Relaxed crystal structures

In3VO6 (Ibca), relaxed in r2SCAN+U:
{"group": "Ibca", "cell": {"a": 9.928, "b": 10.053, "c": 9.971}, "sites": [["V", "8b", 0.25, 0.25, 0.25], ["In", "8c", 0.465, 0, 0.25], ["In", "8d", 0.25, 0.4656, 0], ["In", "8e", 0, 0.25, 0.4638], ["O", "16f", 0.3875, 0.1566, 0.3824], ["O", "16f", 0.3774, 0.3833, 0.1638], ["O", "16f", 0.1624, 0.3785, 0.3826]]}

ZrTiO4 (P2/c), relaxed in r2SCAN+U:
{"group": "P2/c", "cell": {"a": 4.905, "b": 5.199, "c": 5.047, "beta": 97.26}, "sites": [["Zr", "2f", 0.5, 0.7357, 0.25], ["Ti", "2e", 0, 0.1939, 0.25], ["O", "4g", 0.2433, 0.9343, 0.503], ["O", "4g", 0.2614, 0.4214, 0.4099]]}
